Relaxed structures: BaTiV2O8

In BaTiV2O8, one O atom in 32 (site 1 of 3) was replaced by N, P or As. All runs used one cell of 48 atoms, in which the atoms and the lattice relaxed.

BaTiV2O8 (C2/m), relaxed in r2SCAN:
{"group": "C2/m", "cell": {"a": 8.732, "b": 5.575, "c": 7.582, "beta": 93.52}, "sites": [["Ba", "2a", 0, 0, 0], ["O", "4i", 0.1871, 0.5, 0.0861], ["O", "4i", 0.217, 0, 0.5584], ["O", "8j", 0.0225, 0.2419, 0.3159], ["Ti", "2c", 0, 0, 0.5], ["V", "4i", 0.1311, 0.5, 0.2908]]}

N substituting for O (site 1 of 3) in BaTiV2O8 (C2/m), 1 in 32, spin-polarized, relaxed in r2SCAN:
48
Lattice="0.3942 5.5784 -7.5538 0.3942 -5.5784 -7.5538 -8.8175 5.5784 0.0184" pbc="T T T"
O -3.549 1.444 -12.729
O -3.515 4.149 -12.703
O -7.921 4.238 -12.701
O -7.921 6.919 -12.701
O -1.33 0 -11.819
O -5.681 2.806 -11.783
Ti 0.517 0 -11.361
Ti -3.812 2.795 -11.31
O -1.934 2.775 -10.894
N -6.397 5.578 -10.685
O 0.258 -1.339 -9.936
O 0.258 1.339 -9.936
O -4.109 1.431 -9.94
O -4.057 4.113 -9.92
V -0.677 -2.792 -9.755
V -0.677 2.792 -9.755
V -5.077 0 -9.741
V -4.986 5.578 -9.65
O -1.248 -2.811 -8.201
O -5.637 0 -8.182
O -1.248 2.811 -8.201
O -5.588 5.578 -8.112
Ba 0.395 0 -7.557
Ba 0.361 5.578 -7.57
Ba -4.008 -2.741 -7.537
Ba -4.008 2.741 -7.537
O -2.398 0 -6.921
O -6.791 2.779 -6.903
O -2.428 5.578 -6.943
O -6.791 8.378 -6.903
V -2.944 0 -5.355
V -3.002 5.578 -5.389
V -7.351 2.784 -5.347
V -7.351 8.372 -5.347
O -3.943 4.134 -5.175
O -8.308 4.226 -5.155
O -8.308 6.931 -5.155
O -3.91 1.429 -5.149
O -1.655 0 -4.252
O -6.076 2.772 -4.229
Ti -4.206 2.783 -3.756
Ti -8.609 5.578 -3.762
O -2.328 2.804 -3.34
O -6.747 5.578 -3.306
O -0.095 -1.354 -2.402
O -0.095 1.354 -2.402
O -4.452 1.466 -2.367
O -4.503 4.148 -2.386

N substituting for O (site 1 of 3) in BaTiV2O8 (C2/m), 1 in 32, spin-polarized, relaxed in PBEsol:
48
Lattice="0.3561 5.5699 -7.4644 0.3561 -5.5699 -7.4644 -8.8457 5.5699 -0.0277" pbc="T T T"
O -3.597 1.447 -12.615
O -3.565 4.139 -12.588
O -7.985 4.235 -12.604
O -7.985 6.904 -12.604
O -1.374 0 -11.715
O -5.737 2.799 -11.709
Ti 0.47 0 -11.223
Ti -3.882 2.79 -11.203
O -2.019 2.775 -10.746
N -6.51 5.57 -10.554
O 0.184 -1.334 -9.806
O 0.184 1.334 -9.806
O -4.196 1.431 -9.839
O -4.165 4.102 -9.821
V -0.75 -2.789 -9.621
V -5.161 0 -9.633
V -0.75 2.789 -9.621
V -5.089 5.57 -9.545
O -1.319 -2.809 -8.066
O -5.711 0 -8.071
O -1.319 2.809 -8.066
O -5.688 5.57 -8.001
Ba -4.06 -2.732 -7.474
Ba 0.357 0 -7.468
Ba -4.06 2.732 -7.474
Ba 0.323 5.57 -7.477
O -2.415 0 -6.899
O -6.827 2.775 -6.905
O -2.439 5.57 -6.918
O -6.827 8.365 -6.905
V -3.014 5.57 -5.364
V -2.957 0 -5.332
V -7.382 2.78 -5.346
V -7.382 8.359 -5.346
O -3.953 4.123 -5.151
O -3.921 1.431 -5.123
O -8.336 4.223 -5.149
O -8.336 6.917 -5.149
O -1.658 0 -4.24
O -6.093 2.771 -4.244
Ti -8.655 5.57 -3.764
Ti -4.238 2.78 -3.739
O -2.375 2.795 -3.282
O -6.809 5.57 -3.27
O -0.133 -1.347 -2.361
O -0.133 1.347 -2.361
O -4.521 1.468 -2.356
O -4.552 4.139 -2.375

N substituting for O (site 1 of 3) in BaTiV2O8 (C2/m), 1 in 32, spin-polarized, relaxed in HSE06:
48
Lattice="0.3336 5.5542 -7.5171 0.3336 -5.5542 -7.5171 -8.9791 5.5542 -0.0608" pbc="T T T"
O -3.637 1.435 -12.695
O -3.604 4.131 -12.666
O -8.097 4.218 -12.693
O -8.097 6.89 -12.693
O -1.379 0 -11.877
O -5.814 2.796 -11.881
Ti 0.42 0 -11.301
Ti -3.983 2.785 -11.294
O -2.135 2.755 -10.77
N -6.667 5.554 -10.631
O -4.359 1.423 -9.952
O 0.099 -1.334 -9.902
O 0.099 1.334 -9.902
O -4.306 4.094 -9.932
V -0.837 -2.775 -9.698
V -5.314 0 -9.722
V -0.837 2.775 -9.698
V -5.232 5.554 -9.651
O -5.802 0 -8.158
O -1.361 -2.784 -8.147
O -1.361 2.784 -8.147
O -5.796 5.554 -8.12
Ba -4.153 -2.725 -7.54
Ba 0.312 0 -7.512
Ba -4.153 2.725 -7.54
Ba 0.311 5.554 -7.525
O -6.978 2.76 -6.961
O -2.522 5.554 -6.966
O -6.978 8.348 -6.961
O -2.5 0 -6.946
V -2.985 0 -5.379
V -7.475 2.77 -5.402
V -3.041 5.554 -5.413
V -7.475 8.339 -5.402
O -3.971 4.119 -5.178
O -8.417 4.206 -5.183
O -8.417 6.902 -5.183
O -3.937 1.423 -5.149
O -1.647 0 -4.352
O -6.148 2.758 -4.364
Ti -4.317 2.769 -3.777
Ti -8.804 5.554 -3.816
O -2.469 2.799 -3.253
O -6.982 5.554 -3.236
O -0.214 -1.347 -2.4
O -0.214 1.347 -2.4
O -4.639 1.461 -2.415
O -4.693 4.131 -2.435
